Relaxed structures: R-3m Ti5Al2C3(0001) on P-3m1 HfS2(0001)

4 cells of Ti5Al2C3(0001) on 3 of HfS2(0001), with [11-20] along [1-100]; the film is strained by +2.7% and +2.7% in the plane and −1.4% along its normal. The learned potential PET-MAD placed the film on the substrate, for up to three pairs of terminations. DFT then relaxed up to 6 Å on each side of the interface, with the rest of the substrate held and the rest of the film rigid, and the same atoms of each slab alone.

The interface (8 Al, 12 C, 12 Hf, 24 S and 20 Ti atoms), relaxed in r2SCAN+rVV10:
76
Lattice="0 6.287 0 -5.4447 -3.1435 0 0 0 50.4" pbc="T T F"
S -1.817 1.04 7.152
S -3.631 4.183 7.152
S -0.002 4.183 7.152
Hf -3.635 -0.014 8.588
Hf -1.82 3.13 8.588
Hf -0.005 6.273 8.588
S -3.633 2.088 10.023
S -0.003 2.088 10.023
S -1.818 5.232 10.023
S -3.63 -2.096 13.034
S -1.815 1.048 13.034
S 0 4.191 13.034
Hf -3.63 0 14.47
Hf 0 0 14.47
Hf -1.815 3.143 14.47
S -1.815 -1.048 15.906
S -3.63 2.096 15.906
S 0 2.096 15.906
S -3.63 -2.096 18.919
S -1.815 1.048 18.919
S 0 4.191 18.919
Hf -3.63 0 20.355
Hf 0 0 20.355
Hf -1.815 3.143 20.355
S -1.815 -1.048 21.791
S -3.63 2.096 21.791
S 0 2.096 21.791
S -3.639 -2.08 24.719
S -5.423 1.027 24.717
S -1.779 1.067 24.722
Hf -3.562 0.029 26.137
Hf -5.431 3.088 26.139
Hf -1.843 3.183 26.125
S -5.431 -1.042 27.473
S -3.607 2.105 27.784
S -1.799 5.235 27.759
Ti -2.706 0.509 29.68
Ti -5.428 2.119 29.677
Ti -2.669 3.677 29.677
Ti -5.413 -1.04 29.8
C -4.498 0.545 30.706
C -1.801 2.102 30.699
C -4.503 3.659 30.702
C -1.786 5.247 30.777
Ti -3.582 -1.045 32.013
Ti -0.891 0.513 32.013
Ti -3.601 2.104 32.005
Ti -0.885 3.691 32.012
C -5.416 -1.042 33.288
C -2.694 0.532 33.288
C -5.414 2.101 33.289
C -2.695 3.671 33.288
Ti -4.509 0.529 34.332
Ti -1.786 2.101 34.332
Ti -4.509 3.673 34.332
Ti -1.786 5.245 34.332
Al -3.599 -1.041 36.598
Al -0.876 0.531 36.598
Al -3.599 2.103 36.598
Al -0.876 3.675 36.598
Ti -4.507 0.532 38.821
Ti -1.784 2.104 38.821
Ti -4.507 3.675 38.821
Ti -1.784 5.247 38.821
C -5.413 -1.04 39.947
C -2.69 0.532 39.947
C -5.413 2.104 39.947
C -2.69 3.675 39.947
Ti -3.598 -1.04 41.085
Ti -0.875 0.532 41.085
Ti -3.598 2.104 41.085
Ti -0.875 3.675 41.085
Al -4.496 0.536 43.283
Al -1.774 2.108 43.283
Al -4.496 3.68 43.283
Al -1.774 5.251 43.283

The strained slab of R-3m Ti5Al2C3(0001) alone (8 Al, 12 C and 20 Ti atoms), relaxed in r2SCAN+rVV10:
40
Lattice="0 6.287 0 -5.4447 -3.1435 0 0 0 26.88" pbc="T T F"
Ti -5.416 -1.041 6.636
Ti -2.694 0.531 6.636
Ti -5.416 2.103 6.636
Ti -2.694 3.674 6.636
C -4.508 0.532 7.606
C -1.786 2.104 7.606
C -4.508 3.676 7.606
C -1.786 5.247 7.606
Ti -3.601 -1.039 8.937
Ti -0.878 0.532 8.937
Ti -3.601 2.104 8.937
Ti -0.878 3.676 8.937
C -5.416 -1.04 10.202
C -2.694 0.531 10.202
C -5.416 2.103 10.202
C -2.694 3.675 10.202
Ti -4.509 0.532 11.249
Ti -1.786 2.103 11.249
Ti -4.509 3.675 11.249
Ti -1.786 5.247 11.249
Al -3.599 -1.038 13.515
Al -0.876 0.534 13.515
Al -3.599 2.105 13.515
Al -0.876 3.677 13.515
Ti -4.506 0.534 15.738
Ti -1.784 2.106 15.738
Ti -4.506 3.678 15.738
Ti -1.784 5.25 15.738
C -5.412 -1.037 16.864
C -2.69 0.534 16.864
C -5.412 2.106 16.864
C -2.69 3.678 16.864
Ti -3.598 -1.037 18.002
Ti -0.875 0.534 18.002
Ti -3.598 2.106 18.002
Ti -0.875 3.678 18.002
Al -4.496 0.539 20.2
Al -1.774 2.11 20.2
Al -4.496 3.682 20.2
Al -1.774 5.254 20.2
